Relaxed point defects in TeMg4Se3 (P3m1)

Each is one defect in a periodic cell, named by the atoms that it adds and removes. Nearby atoms may have rearranged, and its site needn't be the most stable one. Unless it was free, the lattice is the bulk crystal's, which may come from another functional.

Se in place of one Mg atom (Mg27Se22Te7, charge -2), loosely relaxed in r2SCAN+rVV10:
56
Lattice="-8.5899 -7.4391 0 -10.7374 3.7195 0 0 0 -13.9003" pbc="T T T"
Te -15.031 -3.684 -13.812
Te -8.576 -0.089 -13.838
Te -4.442 -0.075 -13.752
Te -12.997 -0.075 -13.739
Mg -12.762 -4.923 -12.902
Mg -10.781 -1.412 -12.911
Mg -2.065 -1.184 -12.925
Mg -8.68 2.47 -12.896
Mg -6.562 -1.589 -12.663
Mg -15.373 -1.199 -12.646
Se -7.197 -4.152 -12.251
Se -12.857 -4.922 -10.285
Se -10.688 -1.22 -10.292
Se -2.123 -1.238 -10.295
Se -8.585 2.489 -10.281
Se -14.925 -1.267 -10.067
Se -6.375 -1.135 -10.08
Se -8.619 -4.951 -9.556
Mg -15.017 -3.771 -9.474
Mg -6.374 -3.681 -9.513
Mg -12.794 0.03 -9.483
Mg -8.583 0.032 -9.477
Mg -4.195 0.071 -9.481
Mg -10.732 3.661 -9.454
Mg -10.799 -3.643 -9.425
Se -15.08 -3.793 -6.888
Se -10.915 -3.62 -6.855
Se -12.868 0.033 -6.894
Se -8.63 -0.014 -6.891
Se -4.234 0.048 -6.889
Se -10.76 3.553 -6.874
Se -6.382 -3.686 -6.795
Mg -8.681 -4.993 -6.644
Mg -14.978 -1.288 -6.211
Mg -6.417 -1.169 -6.211
Mg -12.936 -4.958 -6.012
Mg -2.178 -1.259 -6.011
Mg -10.775 -1.199 -6.025
Mg -8.616 2.434 -6.041
Se -8.834 -5.086 -3.919
Se -15.059 -1.292 -3.642
Se -6.514 -1.22 -3.648
Se -12.996 -5.009 -3.455
Mg -6.675 -3.834 -3.495
Se -10.823 -1.244 -3.465
Se -8.653 2.446 -3.482
Se -2.251 -1.294 -3.449
Mg -10.788 -3.778 -2.739
Mg -15.122 -3.715 -2.69
Mg -8.641 -0.049 -2.712
Mg -0.081 0.008 -2.725
Mg -4.4 -0.061 -2.638
Mg -12.995 -0.045 -2.628
Te -6.183 -3.638 -0.712
Te -8.569 -7.274 -0.008
Te -10.521 -3.881 -0.033

Se in place of one Mg atom (Mg27Se22Te7, charge -4), loosely relaxed in r2SCAN+rVV10:
56
Lattice="-8.5899 -7.4391 0 -10.7374 3.7195 0 0 0 -13.9003" pbc="T T T"
Te -8.605 -7.18 -13.865
Te -15.023 -3.759 -13.842
Te -12.753 -0.113 -13.813
Te -4.436 -0.118 -13.814
Mg -2.06 -1.222 -12.953
Mg -15.141 -1.147 -12.963
Mg -12.72 -4.961 -12.944
Mg -8.739 2.498 -12.897
Mg -10.538 -1.506 -12.601
Mg -6.641 -1.494 -12.592
Se -8.589 -2.652 -11.12
Se -15.31 -1.255 -10.351
Se -12.743 -4.755 -10.338
Se -2.089 -1.221 -10.335
Se -8.491 2.24 -10.315
Se -5.955 -1.075 -10.064
Se -11.173 -0.981 -10.084
Mg -8.531 -0.394 -9.742
Mg -15.04 -3.748 -9.643
Mg -6.729 -3.666 -9.585
Mg -10.519 -3.54 -9.584
Mg -13.312 0.128 -9.493
Mg -3.955 0.275 -9.465
Se -8.667 -5.424 -9.281
Mg -10.623 3.263 -9.29
Se -8.532 -0.13 -7.052
Se -15.063 -3.787 -7.006
Se -6.378 -3.712 -6.922
Se -10.817 -3.632 -6.912
Se -13.037 -0.003 -6.893
Se -4.152 0.069 -6.864
Se -10.699 3.306 -6.69
Mg -8.614 -5.14 -6.644
Mg -10.78 -1.172 -6.274
Mg -6.343 -1.247 -6.281
Mg -12.881 -4.901 -6.141
Mg -15.092 -1.328 -6.142
Mg -8.483 2.268 -6.098
Mg -2.194 -1.342 -5.952
Se -8.602 -5.047 -3.885
Se -10.748 -1.214 -3.681
Se -6.436 -1.248 -3.684
Se -12.921 -5.016 -3.58
Se -15.006 -1.33 -3.579
Se -8.551 2.425 -3.531
Se -2.184 -1.299 -3.403
Mg -10.697 -3.756 -2.938
Mg -6.491 -3.778 -2.931
Mg -8.586 -0.071 -2.799
Mg -8.576 -7.41 -2.715
Mg -15.02 -3.775 -2.7
Mg -12.878 -0.091 -2.676
Mg -4.354 -0.049 -2.682
Te -10.654 -3.786 -0.246
Te -6.523 -3.773 -0.242
Te -8.597 0.001 -0.064

Se in place of one Mg atom (Mg27Se22Te7, charge -1, atomic moments summing to 0.6 μB), loosely relaxed in r2SCAN+rVV10:
56
Lattice="-8.5899 -7.4391 0 -10.7374 3.7195 0 0 0 -13.9003" pbc="T T T"
Te -15.02 -3.661 -13.821
Te -12.933 -0.093 -13.758
Te -4.428 -0.092 -13.768
Te -8.582 -0.032 -13.831
Mg -10.712 -1.426 -12.86
Mg -2.087 -1.206 -12.886
Mg -8.678 2.543 -12.855
Mg -12.829 -4.988 -12.825
Mg -6.562 -1.551 -12.668
Mg -15.334 -1.157 -12.674
Se -7.274 -4.169 -12.356
Se -10.699 -1.237 -10.274
Se -2.126 -1.239 -10.285
Se -8.597 2.493 -10.27
Se -12.876 -4.93 -10.247
Se -14.972 -1.244 -10.103
Se -6.395 -1.168 -10.096
Se -8.625 -4.957 -9.596
Mg -15.037 -3.751 -9.459
Mg -12.815 0.022 -9.479
Mg -8.592 0.027 -9.465
Mg -4.216 0.048 -9.466
Mg -10.804 -3.656 -9.394
Mg -6.405 -3.686 -9.446
Mg -10.738 3.658 -9.419
Se -15.082 -3.789 -6.879
Se -12.863 0.022 -6.896
Se -8.63 -0.009 -6.882
Se -4.243 0.039 -6.883
Se -10.762 3.557 -6.853
Se -10.908 -3.63 -6.835
Mg -8.685 -4.999 -6.65
Se -6.385 -3.692 -6.745
Mg -14.961 -1.294 -6.198
Mg -6.424 -1.159 -6.197
Mg -12.939 -4.964 -6.018
Mg -2.184 -1.268 -6.022
Mg -10.767 -1.205 -6.024
Mg -8.615 2.437 -6.034
Se -8.795 -5.074 -3.924
Mg -6.621 -3.821 -3.592
Se -15.031 -1.297 -3.631
Se -6.504 -1.211 -3.632
Se -10.802 -1.263 -3.451
Se -2.241 -1.296 -3.454
Se -8.653 2.449 -3.463
Se -12.978 -5.009 -3.449
Mg -10.752 -3.801 -2.814
Mg -0.085 0.027 -2.808
Mg -15.108 -3.722 -2.712
Mg -4.383 -0.057 -2.662
Mg -12.968 -0.045 -2.657
Mg -8.634 -0.047 -2.716
Te -6.181 -3.602 -0.738
Te -8.629 -7.192 -0.036
Te -10.535 -3.966 -0.023

Se in place of one Mg atom (Mg27Se22Te7, charge -3, atomic moments summing to 0.6 μB), loosely relaxed in r2SCAN+rVV10:
56
Lattice="-8.5899 -7.4391 0 -10.7374 3.7195 0 0 0 -13.9003" pbc="T T T"
Te -15.026 -3.641 -13.812
Te -8.531 -0.061 -13.824
Te -12.964 -0.078 -13.688
Te -4.428 -0.029 -13.704
Mg -12.736 -4.862 -12.912
Mg -10.727 -1.406 -12.899
Mg -2.046 -1.165 -12.935
Mg -8.684 2.51 -12.908
Mg -6.531 -1.676 -12.716
Mg -15.457 -1.111 -12.713
Se -7.095 -4.094 -12.104
Se -12.859 -4.911 -10.295
Se -10.682 -1.248 -10.281
Se -2.123 -1.247 -10.303
Se -8.631 2.505 -10.288
Se -14.922 -1.292 -10.045
Se -6.381 -1.112 -10.049
Mg -6.463 -3.729 -9.601
Mg -15.035 -3.789 -9.507
Mg -12.801 0.011 -9.513
Mg -8.589 0.042 -9.496
Mg -4.194 0.077 -9.501
Mg -10.77 3.631 -9.355
Se -8.736 -5.008 -9.302
Mg -10.851 -3.64 -9.324
Se -15.102 -3.868 -6.924
Se -12.867 0.046 -6.927
Se -8.671 -0.035 -6.916
Se -4.201 0.062 -6.909
Se -6.377 -3.701 -6.777
Se -10.986 -3.583 -6.754
Se -10.766 3.49 -6.777
Mg -8.73 -5.013 -6.603
Mg -14.959 -1.338 -6.352
Mg -6.413 -1.159 -6.344
Mg -12.971 -4.974 -5.958
Mg -2.207 -1.287 -5.97
Mg -10.811 -1.168 -5.971
Mg -8.614 2.381 -6.011
Se -8.788 -5.059 -3.906
Se -14.961 -1.402 -3.793
Se -6.545 -1.128 -3.787
Mg -6.548 -3.796 -3.645
Se -8.652 2.441 -3.456
Se -12.972 -5.059 -3.406
Se -2.275 -1.313 -3.41
Se -10.847 -1.219 -3.416
Mg -10.765 -3.773 -2.743
Mg -15.096 -3.737 -2.696
Mg -8.64 -0.06 -2.703
Mg -0.087 0.024 -2.739
Mg -13.085 -0.068 -2.583
Mg -4.459 -0.141 -2.594
Te -5.995 -3.49 -0.984
Te -8.566 -7.224 -0.019
Te -10.466 -3.866 -0.031

Mg in place of one Se atom (Mg29Se20Te7, charge +4), relaxed in r2SCAN+rVV10:
56
Lattice="-8.5899 -7.4391 0 -10.7374 3.7195 0 0 0 -13.9003" pbc="T T T"
Te -10.733 3.718 -13.298
Mg -12.892 -4.947 -12.861
Mg -15.011 -1.24 -12.857
Mg -10.736 -1.246 -12.851
Mg -6.425 -1.243 -12.89
Mg -8.584 -4.747 -12.633
Mg -2.323 -1.341 -12.634
Mg -8.407 2.372 -12.629
Se -12.882 -4.952 -10.299
Se -15.03 -1.252 -10.296
Se -10.754 -1.235 -10.29
Se -6.444 -1.242 -10.314
Mg -0.003 0.001 -10.333
Se -8.581 -4.911 -10.079
Se -2.197 -1.249 -10.081
Se -8.56 2.446 -10.076
Mg -14.993 -3.707 -9.552
Mg -10.778 -3.692 -9.557
Mg -6.383 -3.696 -9.554
Mg -8.598 -0.069 -9.555
Mg -12.899 -0.042 -9.553
Mg -4.353 0.038 -9.553
Se -14.958 -3.734 -6.953
Se -10.764 -3.647 -6.957
Se -12.936 -0.047 -6.953
Se -6.299 -3.706 -6.945
Se -8.643 -0.132 -6.947
Se -4.389 0.113 -6.945
Mg -6.446 -1.243 -6.277
Mg -12.81 -4.882 -6.127
Mg -15.001 -1.343 -6.126
Mg -10.84 -1.209 -6.131
Mg -8.548 -4.006 -5.949
Mg -3.003 -1.674 -5.936
Mg -7.78 1.96 -5.939
Mg -0.007 -0.005 -4.801
Se -6.442 -1.236 -3.688
Se -8.589 -5.149 -3.616
Se -12.99 -4.953 -3.596
Se -10.682 -1.328 -3.599
Se -14.978 -1.151 -3.594
Se -1.984 -1.14 -3.61
Se -8.763 2.573 -3.613
Mg -10.859 -3.771 -2.776
Mg -6.357 -3.677 -2.781
Mg -15.024 -3.589 -2.78
Mg -12.773 -0.079 -2.777
Mg -8.597 -0.094 -2.774
Mg -4.371 0.056 -2.784
Mg -8.582 -7.424 -2.01
Te -6.455 -3.753 -0.058
Te -15.07 -3.724 -0.056
Te -10.716 -3.747 -0.051
Te -12.861 0.032 -0.053
Te -8.592 0.024 -0.052
Te -4.249 -0.004 -0.064

Mg in place of one Se atom (Mg29Se20Te7, charge -2), loosely relaxed in r2SCAN+rVV10:
56
Lattice="-8.5899 -7.4391 0 -10.7374 3.7195 0 0 0 -13.9003" pbc="T T T"
Te -8.561 0.003 -13.869
Te -15.026 -3.74 -13.837
Te -12.865 -0.028 -13.792
Te -4.233 -0.036 -13.84
Mg -12.78 -4.94 -12.85
Mg -10.678 -1.352 -12.833
Mg -6.424 -1.31 -12.811
Mg -15.108 -1.22 -12.784
Mg -8.569 -4.978 -12.696
Mg -2.021 -1.217 -12.735
Mg -8.636 2.495 -12.732
Se -12.858 -4.931 -10.258
Se -10.719 -1.272 -10.248
Se -6.433 -1.257 -10.223
Se -15.061 -1.217 -10.205
Se -2.102 -1.204 -10.16
Se -8.62 2.496 -10.155
Se -8.589 -4.935 -10.14
Mg -15.024 -3.716 -9.479
Mg -12.867 -0.004 -9.501
Mg -8.585 -0.011 -9.463
Mg -4.292 0.021 -9.486
Mg -10.744 -3.713 -9.303
Mg -6.447 -3.706 -9.292
Mg -8.58 -7.384 -9.249
Se -12.861 0.015 -6.951
Se -15.079 -3.707 -6.929
Se -8.577 -0.014 -6.908
Se -4.289 0.04 -6.933
Se -8.597 -7.325 -6.668
Se -10.741 -3.732 -6.738
Se -6.476 -3.723 -6.724
Mg -12.952 -4.933 -6.095
Mg -15.001 -1.224 -6.134
Mg -10.738 -1.223 -6.096
Mg -6.406 -1.21 -6.079
Mg -2.16 -1.232 -6.131
Mg -8.614 2.464 -6.084
Mg -8.621 -4.874 -5.052
Se -13.212 -4.868 -3.556
Se -2.285 -1.386 -3.588
Se -14.888 -1.282 -3.582
Mg -10.878 -3.772 -3.459
Se -10.77 -1.151 -3.549
Se -6.226 -1.091 -3.538
Se -8.656 2.242 -3.545
Mg -6.372 -3.674 -3.371
Mg -10.819 3.638 -3.255
Mg -15.36 -3.663 -2.762
Mg -8.507 -0.216 -2.804
Mg -4.131 0.189 -2.767
Mg -12.873 -0.033 -2.703
Mg -8.595 -4.95 -2.238
Te -10.637 -3.78 -0.199
Te -6.479 -3.754 -0.125
Te -19.29 -3.702 -0.067

Mg in place of one Se atom (Mg29Se20Te7, charge -4), relaxed in r2SCAN+rVV10:
56
Lattice="-8.5899 -7.4391 0 -10.7374 3.7195 0 0 0 -13.9003" pbc="T T T"
Te -15.07 -3.917 -13.806
Te -8.568 -0.328 -13.759
Te -12.641 -0.376 -13.678
Te -4.537 -0.37 -13.683
Mg -8.555 -5.341 -12.899
Mg -12.819 -5.196 -12.83
Mg -2.203 -1.48 -12.831
Mg -15.051 -1.311 -12.829
Mg -8.641 2.208 -12.752
Mg -10.257 -2.084 -12.334
Mg -6.93 -2.078 -12.271
Mg -8.608 -4.139 -10.472
Se -13.075 -4.746 -10.279
Se -2.126 -1.088 -10.291
Se -14.889 -1.113 -10.23
Se -8.675 2.455 -10.218
Se -10.786 -1.018 -10.006
Se -6.22 -1.005 -9.978
Mg -8.571 -6.931 -9.929
Mg -15.233 -3.583 -9.532
Mg -4.116 0.291 -9.461
Mg -8.515 -0.005 -9.384
Mg -12.865 0.247 -9.421
Mg -10.99 -3.572 -9.257
Mg -6.223 -3.579 -9.261
Mg -8.609 -4.725 -7.545
Se -8.604 -7.353 -7.074
Se -15.089 -3.605 -6.917
Se -4.218 0.171 -6.862
Se -8.54 0.109 -6.797
Se -12.877 0.184 -6.829
Se -6.287 -3.581 -6.623
Se -10.918 -3.539 -6.621
Mg -8.673 2.632 -6.165
Mg -10.74 -1.056 -6.075
Mg -6.349 -1.088 -6.091
Mg -2.082 -1.048 -6.081
Mg -13.004 -4.858 -6.026
Mg -14.923 -1.165 -6.041
Se -8.599 -5.006 -3.806
Se -8.599 2.485 -3.572
Se -12.997 -5.029 -3.48
Se -14.901 -1.277 -3.489
Se -2.21 -1.251 -3.495
Se -10.714 -1.162 -3.498
Se -6.446 -1.179 -3.515
Mg -10.709 -3.769 -3.085
Mg -6.477 -3.775 -3.103
Mg -8.615 -7.363 -2.893
Mg -15.08 -3.728 -2.674
Mg -8.577 0.013 -2.634
Mg -12.826 0.001 -2.533
Mg -4.327 -0.042 -2.545
Te -10.745 -4.089 -0.312
Te -6.422 -4.016 -0.322
Te -10.758 3.322 -0.187

Mg in place of one Se atom (Mg29Se20Te7, charge +1, atomic moments summing to 0.2 μB), relaxed in r2SCAN+rVV10:
56
Lattice="-8.5899 -7.4391 0 -10.7374 3.7195 0 0 0 -13.9003" pbc="T T T"
Te -14.962 -3.737 -13.862
Te -4.326 -0.053 -13.868
Te -8.62 0.011 -13.885
Te -12.913 -0.035 -13.843
Te -10.735 3.617 -13.818
Te -10.68 -3.764 -13.658
Te -6.494 -3.772 -13.667
Mg -12.897 -5.056 -12.652
Mg -2.225 -1.286 -12.676
Mg -10.733 -1.164 -12.663
Mg -6.51 -1.182 -12.671
Mg -8.485 2.47 -12.693
Mg -14.998 -1.307 -12.641
Mg -8.577 -5.083 -11.624
Se -8.473 2.472 -10.153
Se -12.703 -4.876 -10.117
Se -15.211 -1.194 -10.111
Se -6.419 -1.151 -10.133
Se -2.166 -1.239 -10.139
Se -10.807 -1.131 -10.128
Mg -19.27 -3.688 -9.549
Mg -14.934 -3.685 -9.392
Mg -10.421 -3.612 -9.429
Mg -6.753 -3.647 -9.423
Mg -13.014 0.016 -9.374
Mg -8.602 0.017 -9.382
Mg -4.26 0.078 -9.372
Se -8.576 -7.4 -6.909
Se -14.997 -3.711 -6.824
Se -10.685 -3.726 -6.83
Se -6.489 -3.727 -6.827
Se -12.905 -0.005 -6.81
Se -8.605 0 -6.812
Se -4.3 0.007 -6.806
Mg -8.577 2.497 -6.153
Mg -8.589 -4.97 -6.073
Mg -12.853 -4.95 -6.1
Mg -15.057 -1.232 -6.098
Mg -10.75 -1.242 -6.092
Mg -6.454 -1.238 -6.098
Mg -2.133 -1.23 -6.145
Se -2.181 -1.267 -3.55
Se -8.558 2.458 -3.561
Se -12.885 -4.966 -3.506
Se -15.038 -1.261 -3.502
Se -10.751 -1.227 -3.497
Se -6.442 -1.24 -3.506
Se -8.6 -4.976 -3.363
Mg -15.033 -3.739 -2.763
Mg -8.587 -0.006 -2.782
Mg -4.296 -0.002 -2.77
Mg -10.738 3.5 -2.791
Mg -6.314 -3.651 -2.709
Mg -10.878 -3.637 -2.695
Mg -12.906 -0.007 -2.75
Mg -8.594 -5.042 -0.838

Mg in place of one Se atom (Mg29Se20Te7, charge -1, atomic moments summing to 0.3 μB), relaxed in r2SCAN+rVV10:
56
Lattice="-8.5899 -7.4391 0 -10.7374 3.7195 0 0 0 -13.9003" pbc="T T T"
Te -8.579 0.011 -13.859
Te -14.993 -3.743 -13.831
Te -12.86 -0.03 -13.786
Te -4.24 -0.043 -13.827
Mg -12.76 -4.949 -12.824
Mg -10.682 -1.37 -12.822
Mg -6.442 -1.314 -12.819
Mg -15.108 -1.219 -12.792
Mg -2.014 -1.212 -12.752
Mg -8.564 -4.97 -12.699
Mg -8.61 2.509 -12.741
Se -12.819 -4.92 -10.231
Se -10.711 -1.317 -10.229
Se -6.43 -1.265 -10.233
Se -15.064 -1.22 -10.214
Se -2.076 -1.216 -10.176
Se -8.608 2.493 -10.168
Se -8.57 -4.944 -10.142
Mg -15.013 -3.717 -9.482
Mg -12.86 -0.02 -9.519
Mg -8.585 -0.014 -9.474
Mg -4.277 0.011 -9.515
Mg -8.564 -7.394 -9.256
Mg -6.435 -3.707 -9.291
Mg -10.696 -3.742 -9.246
Se -12.861 -0.014 -6.961
Se -4.282 0.029 -6.958
Se -15.055 -3.711 -6.923
Se -8.591 0.005 -6.913
Se -8.602 -7.33 -6.665
Se -6.468 -3.715 -6.71
Se -10.679 -3.759 -6.646
Mg -2.173 -1.259 -6.16
Mg -12.937 -4.959 -6.113
Mg -14.994 -1.234 -6.12
Mg -10.732 -1.214 -6.098
Mg -6.416 -1.178 -6.112
Mg -8.602 2.477 -6.087
Mg -8.547 -4.909 -5.143
Se -13.125 -4.896 -3.562
Se -2.379 -1.461 -3.616
Se -14.995 -1.292 -3.56
Se -6.314 -0.985 -3.565
Se -10.779 -1.152 -3.544
Se -8.69 2.375 -3.534
Mg -10.863 -3.728 -3.38
Mg -6.412 -3.532 -3.385
Mg -0.247 -0.11 -3.255
Mg -8.569 -0.08 -2.781
Mg -15.259 -3.708 -2.742
Mg -12.933 -0.099 -2.687
Mg -4.167 0.145 -2.738
Mg -8.549 -4.974 -2.187
Te -10.636 -3.792 -0.236
Te -6.479 -3.757 -0.166
Te -19.272 -3.689 -0.097

Mg in place of one Se atom (Mg29Se20Te7, charge -3, atomic moments summing to 0.3 μB), relaxed in r2SCAN+rVV10:
56
Lattice="-8.5899 -7.4391 0 -10.7374 3.7195 0 0 0 -13.9003" pbc="T T T"
Te -15.04 -3.909 -13.8
Te -8.566 -0.277 -13.815
Te -12.661 -0.362 -13.684
Te -4.532 -0.372 -13.691
Mg -8.507 -5.368 -12.916
Mg -12.813 -5.21 -12.832
Mg -2.197 -1.468 -12.829
Mg -15.049 -1.321 -12.821
Mg -8.623 2.237 -12.764
Mg -10.346 -1.923 -12.461
Mg -6.906 -1.986 -12.373
Mg -8.609 -4.161 -10.472
Se -12.927 -4.745 -10.265
Se -2.138 -1.11 -10.284
Se -15.033 -1.12 -10.22
Se -8.616 2.465 -10.225
Se -10.835 -1.007 -10.071
Se -6.262 -0.973 -10.042
Mg -8.562 -7.026 -9.886
Mg -15.134 -3.628 -9.528
Mg -4.131 0.266 -9.451
Mg -8.56 0 -9.391
Mg -12.953 0.209 -9.436
Mg -10.961 -3.437 -9.169
Mg -6.252 -3.435 -9.193
Mg -8.609 -4.75 -7.375
Se -8.605 -7.384 -7.081
Se -15.065 -3.63 -6.922
Se -4.236 0.141 -6.864
Se -8.56 0.085 -6.811
Se -12.883 0.15 -6.848
Se -10.913 -3.552 -6.61
Se -6.284 -3.587 -6.628
Mg -8.66 2.614 -6.177
Mg -6.371 -1.088 -6.063
Mg -2.094 -1.084 -6.089
Mg -13.001 -4.893 -6.006
Mg -14.917 -1.195 -6.036
Mg -10.75 -1.06 -6.038
Se -8.601 -5.003 -3.83
Se -8.586 2.491 -3.59
Se -12.974 -5.034 -3.46
Se -14.913 -1.283 -3.488
Se -2.205 -1.26 -3.506
Se -10.725 -1.183 -3.477
Se -6.447 -1.193 -3.506
Mg -6.482 -3.785 -3.084
Mg -10.695 -3.78 -3.025
Mg -8.61 -7.371 -2.918
Mg -15.067 -3.735 -2.677
Mg -8.583 0.025 -2.69
Mg -4.32 -0.054 -2.559
Mg -12.839 -0.001 -2.55
Te -6.409 -4.017 -0.306
Te -10.708 -4.093 -0.249
Te -10.756 3.318 -0.201

Mg in place of one Te atom (Mg29Se21Te6, charge +2), relaxed in r2SCAN+rVV10:
56
Lattice="-8.5899 -7.4391 0 -10.7374 3.7195 0 0 0 -13.9003" pbc="T T T"
Te -10.812 -3.873 -13.787
Te -4.191 -0.118 -13.826
Te -12.764 0.128 -13.839
Te -8.568 0.132 -13.776
Mg -1.707 -0.989 -12.887
Mg -13.101 -5.033 -12.796
Mg -10.678 -1.317 -12.763
Mg -6.456 -1.296 -12.76
Mg -14.981 -1.095 -12.772
Mg -8.727 -5.32 -12.646
Mg -8.946 2.628 -12.621
Se -2.091 -1.203 -10.275
Se -12.963 -4.948 -10.234
Se -10.725 -1.273 -10.201
Se -6.469 -1.282 -10.21
Se -15.051 -1.228 -10.217
Se -8.611 -5.018 -10.11
Se -8.652 2.508 -10.089
Mg -12.869 0.009 -9.527
Mg -4.302 -0.014 -9.546
Mg -15.059 -3.695 -9.396
Mg -10.788 -3.744 -9.44
Mg -6.453 -3.738 -9.4
Mg -8.604 -0.02 -9.421
Mg -0.049 -0.019 -9.291
Se -4.356 0.007 -6.96
Se -12.884 -0.062 -6.941
Se -15.035 -3.725 -6.803
Se -10.734 -3.745 -6.839
Se -6.437 -3.711 -6.804
Se -8.627 0.009 -6.825
Se -0.06 -0.024 -6.628
Mg -2.369 -1.369 -6.173
Mg -12.875 -4.992 -6.111
Mg -8.578 -4.873 -6.054
Mg -10.757 -1.263 -6.085
Mg -15.014 -1.237 -6.096
Mg -6.469 -1.206 -6.102
Mg -8.528 2.445 -6.052
Mg -0.217 -0.109 -4.003
Se -2.331 -1.353 -3.587
Se -12.858 -5.003 -3.524
Se -10.73 -1.306 -3.494
Se -15.029 -1.238 -3.509
Se -6.522 -1.158 -3.51
Se -8.528 -5.086 -3.323
Se -8.701 2.585 -3.328
Mg -14.944 -3.713 -2.851
Mg -6.37 -3.606 -2.829
Mg -10.755 -3.765 -2.664
Mg -12.856 -0.069 -2.716
Mg -8.675 -0.005 -2.653
Mg -4.357 -0.004 -2.702
Mg -17.977 -2.92 -1.19
Te -6.606 -3.88 -0.008
Te -15.282 -3.628 -0.017

Mg in place of one Te atom (Mg29Se21Te6, charge +4), relaxed in r2SCAN+rVV10:
56
Lattice="-8.5899 -7.4391 0 -10.7374 3.7195 0 0 0 -13.9003" pbc="T T T"
Te -10.749 -3.717 -13.859
Te -6.424 -3.735 -13.858
Te -15.096 -3.628 -13.846
Te -4.252 0.114 -13.83
Mg -6.453 -1.189 -12.841
Mg -12.918 -4.845 -12.665
Mg -14.964 -1.169 -12.711
Mg -10.749 -1.216 -12.726
Mg -8.594 -4.545 -12.525
Mg -2.551 -1.428 -12.483
Mg -8.184 2.273 -12.466
Se -6.466 -1.169 -10.278
Se -14.979 -1.185 -10.18
Se -10.729 -1.186 -10.181
Se -12.917 -4.918 -10.142
Se -8.608 -4.938 -10.071
Se -2.134 -1.232 -10.042
Se -8.626 2.487 -10.033
Mg -6.401 -3.647 -9.477
Mg -15.03 -3.667 -9.366
Mg -10.797 -3.657 -9.386
Mg -4.333 0.05 -9.395
Mg -8.602 -7.397 -9.323
Mg -12.859 -0.016 -9.287
Mg -8.582 -0.035 -9.31
Se -6.413 -3.684 -6.933
Se -15.05 -3.758 -6.816
Se -10.812 -3.643 -6.831
Se -4.243 0.04 -6.835
Se -8.575 -7.381 -6.663
Se -8.535 -0.068 -6.721
Se -12.923 -0.026 -6.699
Mg -8.607 -4.712 -6.182
Mg -12.894 -4.942 -6.072
Mg -15.125 -1.3 -6.146
Mg -6.309 -1.271 -6.12
Mg -2.194 -1.267 -6.115
Mg -10.74 -1.215 -6.069
Mg -8.534 2.408 -6.126
Mg -8.564 -7.233 -4.017
Se -8.663 -4.78 -3.582
Se -15.239 -1.435 -3.575
Se -12.91 -4.971 -3.494
Se -6.154 -1.355 -3.545
Se -1.979 -1.293 -3.406
Se -10.74 -1.129 -3.432
Se -8.725 2.385 -3.419
Mg -13.166 -0.156 -3.167
Mg -8.3 -0.192 -3.134
Mg -15.067 -3.841 -2.718
Mg -6.475 -3.772 -2.744
Mg -10.825 -3.692 -2.738
Mg -4.161 0.038 -2.701
Mg -10.728 1.188 -1.946
Te -12.798 0.134 -0.16
Te -8.677 0.119 -0.15

Mg in place of one Te atom (Mg29Se21Te6, charge -2), relaxed in r2SCAN+rVV10:
56
Lattice="-8.5899 -7.4391 0 -10.7374 3.7195 0 0 0 -13.9003" pbc="T T T"
Te -10.965 -3.579 -13.875
Te -12.975 0.173 -13.86
Te -15.477 -3.871 -13.801
Te -6.738 -3.948 -13.789
Te -3.919 -0.044 -13.821
Mg -13.089 -4.977 -12.887
Mg -6.129 -1.402 -12.886
Mg -15.08 -1.286 -12.904
Mg -10.732 -1.029 -12.909
Mg -1.26 -0.857 -12.795
Mg -9.193 -5.252 -12.456
Mg -9.177 2.023 -12.512
Se -12.877 -4.924 -10.288
Se -15.013 -1.24 -10.289
Se -10.731 -1.167 -10.29
Se -6.378 -1.221 -10.294
Se -2.163 -1.216 -10.222
Se -8.501 2.425 -9.994
Se -8.617 -4.779 -9.94
Mg -8.585 -7.393 -9.64
Mg -6.361 -3.662 -9.467
Mg -4.265 0.04 -9.489
Mg -12.886 0.052 -9.514
Mg -14.976 -3.689 -9.447
Mg -10.821 -3.602 -9.423
Mg -8.544 -0.079 -9.434
Se -8.6 -7.424 -6.986
Se -15.003 -3.669 -6.875
Se -10.847 -3.678 -6.858
Se -6.366 -3.697 -6.888
Se -8.577 -0.104 -6.871
Se -12.901 0 -6.915
Se -4.325 0.044 -6.899
Mg -8.608 -4.908 -6.301
Mg -8.59 2.454 -6.319
Mg -2.148 -1.213 -6.208
Mg -10.776 -1.222 -6.073
Mg -12.934 -4.954 -6.024
Mg -6.403 -1.256 -6.046
Mg -15.017 -1.225 -6.027
Se -8.587 2.383 -3.757
Se -8.674 -4.901 -3.729
Se -2.178 -1.271 -3.646
Se -12.962 -4.976 -3.458
Se -15.089 -1.279 -3.455
Se -6.402 -1.298 -3.485
Se -10.783 -1.236 -3.514
Mg -10.767 -3.738 -2.756
Mg -8.58 -0.017 -2.821
Mg -10.736 3.702 -2.834
Mg -15.184 -3.788 -2.719
Mg -6.561 -3.802 -2.697
Mg -12.928 0.014 -2.714
Mg -4.253 -0.037 -2.691
Mg -18.431 -3.178 -0.259
Te -8.329 -0.208 -0.061
